Relaxed surfaces of Hf2Ni3Ga5 (Cmc21)

Miller indices refer to the conventional cell with roughly a = 4.0 Å, b = 23.6 Å, c = 6.4 Å. A slab's termination, or an adsorbate's site, needn't be the most stable one. Unless it was free, the lattice is the bulk crystal's, which may come from another functional.

A (010) slab (10 Ga, 4 Hf and 6 Ni atoms), relaxed in r2SCAN:
20
Lattice="3.981 0 0 0 6.3369 0 0 0 25.4612" pbc="T T F"
Ga 1.99 4.639 7.654
Ni 0 5.977 7.657
Ga 1.99 0.998 7.861
Hf 0 2.887 8.715
Ga 0 0.037 9.954
Ni 1.99 1.702 10.232
Ga 1.99 4.133 10.383
Ga 0 2.138 11.561
Ni 0 4.578 11.594
Hf 1.99 0.051 12.24
Hf 1.99 3.219 13.221
Ni 0 1.41 13.867
Ga 0 5.307 13.9
Ga 1.99 0.965 15.079
Ni 1.99 4.87 15.229
Ga 0 3.205 15.508
Hf 0 6.056 16.746
Ga 1.99 4.166 17.601
Ga 1.99 1.47 17.807
Ni 0 2.809 17.804

A (132) slab (50 Ga, 20 Hf and 30 Ni atoms), relaxed in r2SCAN with the first 30 atoms held:
100
Lattice="10.176 0 0 4.6723 12.243 0 0 0 26.1482" pbc="T T F"
Ni 1.584 3.392 11.029
Ni 5.636 7.687 11.032
Ga 3.277 7.336 11.163
Ga 12.452 11.438 11.151
Ni 4.867 11.733 11.307
Ga 7.107 3.265 11.562
Ga 9.915 4.25 12.224
Ga 11.553 8.907 12.514
Ni 9.167 8.457 12.579
Ni 3.557 0.471 12.7
Ni 5.283 4.245 12.824
Ga 2.691 4.575 12.867
Ga 6.807 8.667 12.889
Hf 6.221 1.056 13.045
Hf 4.121 9.6 12.999
Hf 7.652 5.759 13.075
Ga 4.908 6.604 13.081
Ga 9.08 0.266 13.208
Ga 6.384 11.323 13.178
Hf 1.133 1.962 13.334
Ni 8.645 2.639 13.391
Ni 12.697 6.934 13.394
Ga 10.338 6.583 13.525
Ga 9.337 10.685 13.513
Ni 11.928 10.98 13.669
Ga 3.992 2.512 13.924
Ga 6.8 3.497 14.586
Ni 6.052 7.704 14.941
Ga 8.438 8.154 14.876
Ni 5.115 11.961 15.062
Ga 6.04 5.648 7.699
Ga 7.819 10.258 7.875
Ga 13.183 10.257 7.917
Ga 11.393 8.443 8.015
Ni 5.365 9.889 8.093
Ga 7.896 0.565 8.197
Ni 9.759 1.968 8.189
Ga 5.085 1.654 8.258
Ga 8.627 6.03 8.269
Ni 11.096 6.197 8.265
Hf 2.28 2.49 8.487
Hf 3.877 7.412 8.548
Ga 6.637 8.011 8.576
Ni 9.099 8.355 8.636
Hf 10.472 11.092 8.587
Hf 7.33 3.332 8.686
Ni 4.646 4.001 8.651
Ga 5.425 12.155 8.771
Ni 3.316 0.159 8.856
Ga 10.215 4.106 9.032
Ga 2.711 5.055 9.523
Ni 12.287 9.228 10.199
Ga 4.46 9.702 10.213
Ni 6.651 1.209 10.287
Ni 8.392 4.93 10.493
Ga 5.798 5.343 10.494
Hf 9.364 1.823 10.606
Ga 9.925 9.418 10.602
Hf 10.778 6.545 10.708
Ga 8.033 7.34 10.699
Hf 7.229 10.301 10.688
Ga 9.433 12.118 10.84
Ga 2.066 0.973 10.855
Hf 4.262 2.773 10.913
Ni 2.21 3.448 15.219
Ga 9.7 3.892 15.222
Ga 11.998 5.826 15.313
Ga 3.681 7.88 15.288
Hf 4.575 4.978 15.393
Hf 11.183 8.821 15.386
Hf 3.075 0.299 15.478
Ga 13.371 10.608 15.53
Ga 10.659 11.758 15.518
Hf 8.229 1.264 15.683
Ni 5.494 1.892 15.821
Ni 9.674 6.243 15.832
Ga 6.256 9.918 15.839
Ga 7.299 5.811 15.854
Ni 8.843 10.237 16.098
Ga 0.855 1.814 16.345
Ga 3.668 2.774 17.144
Ni 2.704 6.813 17.305
Ga 5.132 7.328 17.357
Hf 11.493 4.38 17.527
Ni 12.045 11.161 17.484
Ni 9.206 2.737 17.588
Ga 6.64 3.21 17.564
Hf 7.923 8.062 17.554
Hf 4.693 11.76 17.647
Hf 5.076 0.337 17.916
Ga 13.258 9.139 17.87
Ni 2.432 0.92 17.951
Ni 6.428 5.516 18.001
Ga 10.641 7.178 17.962
Ga 8.808 5.141 18.068
Ga 10.194 9.752 18.141
Ni 5.582 9.445 18.221
Ga 7.499 10.836 18.219
Ga 4.056 5.049 18.269
Ga 7.741 1.042 18.504

A (041) slab (30 Ga, 12 Hf and 18 Ni atoms), relaxed in r2SCAN with the first 20 atoms held:
60
Lattice="3.981 0 0 -1.9905 17.2247 0 0 0 27.3441" pbc="T T F"
Hf 0 12.789 11.791
Ni 1.99 10.802 12.026
Ga 1.99 14.747 12.34
Hf 1.99 8.211 12.388
Ga 0 3.647 12.67
Ga 0 6.298 12.874
Ni 0 15.894 12.996
Ga 1.99 1.068 13.167
Ga 0 10.226 13.285
Ni 1.99 5.09 13.553
Ga 1.99 12.474 13.807
Ga 1.99 16.597 14.198
Ni 0 1.816 14.256
Ni 0 8.143 14.517
Ga 1.99 3.072 14.857
Ni 0 12.015 14.988
Ga 0 14.465 14.952
Ga 1.99 7.003 15.072
Hf 1.99 9.899 15.233
Hf 0 5.021 15.553
Ga 1.99 10.189 7.728
Ni 1.99 6.29 7.912
Hf 0 8.223 7.855
Ga 0 1.6 8.313
Hf 1.99 3.547 8.288
Ni 0 11.094 8.658
Ga 1.99 16.337 8.747
Ga 0 5.499 8.832
Ga 0 13.498 8.805
Ni 1.99 0.583 9.215
Ga 1.99 7.951 9.639
Ga 1.99 11.863 9.841
Ni 1.99 14.336 9.932
Ni 0 3.434 10.149
Ga 0 15.663 10.54
Ga 0 9.801 10.643
Ni 0 7.283 10.668
Ga 1.99 2.388 10.867
Hf 1.99 5.307 10.924
Hf 0 0.451 11.352
Hf 1.99 0.198 16.01
Ni 1.99 15.501 16.366
Ga 0 2.212 16.665
Hf 1.99 12.869 16.678
Ga 0 8.302 16.921
Ga 0 10.995 17.111
Ni 1.99 3.388 17.296
Ga 1.99 5.774 17.535
Ga 0 14.821 17.53
Ni 1.99 9.821 17.829
Ga 1.99 17.165 18.174
Ga 0 4.21 18.523
Ni 0 6.62 18.583
Ga 1.99 1.626 18.777
Ni 0 12.784 18.861
Ni 0 16.476 19.202
Ga 1.99 7.661 19.317
Hf 1.99 14.549 19.396
Hf 0 9.599 19.488
Ga 1.99 11.674 19.51

A (021) slab (20 Ga, 8 Hf and 12 Ni atoms), relaxed in r2SCAN with the first 14 atoms held:
40
Lattice="3.981 0 0 -1.9905 13.2748 0 0 0 26.2186" pbc="T T F"
Ni 1.99 10.356 11.094
Ni 0 2.98 11.495
Ga 1.99 8.024 11.675
Hf 1.99 4.936 11.916
Ga 1.99 2.027 12.501
Hf 0 9.644 12.964
Ni 0 12.933 12.993
Ga 0 6.611 13.068
Ga 1.99 11.675 13.15
Ga 0 3.987 13.721
Ni 1.99 7.485 14.06
Hf 0 1.088 14.238
Ni 1.99 3.171 14.691
Ga 1.99 9.699 14.997
Ga 0 0.74 8.036
Ga 0 3.211 7.954
Ni 1.99 4.37 8.743
Hf 1.99 11.356 8.788
Ni 0 13.129 9.025
Ga 1.99 6.68 9.401
Ga 0 9.289 9.694
Ga 1.99 2.27 9.86
Ga 0 4.87 9.893
Ni 0 7.109 10.705
Ga 0 11.657 10.891
Hf 0 0.371 10.989
Ga 0 7.756 15.339
Ga 0 12.134 15.276
Ga 1.99 5.489 15.396
Ga 1.99 1.454 16.33
Ni 0 9.931 16.46
Ni 1.99 13.24 16.594
Hf 0 3.534 16.704
Ni 0 6.125 17.129
Hf 1.99 7.82 17.187
Ga 1.99 10.755 17.471
Ga 1.99 5.079 18.084
Hf 0 12.56 18.078
Ni 1.99 2.677 18.373
Ga 0 1.352 18.653
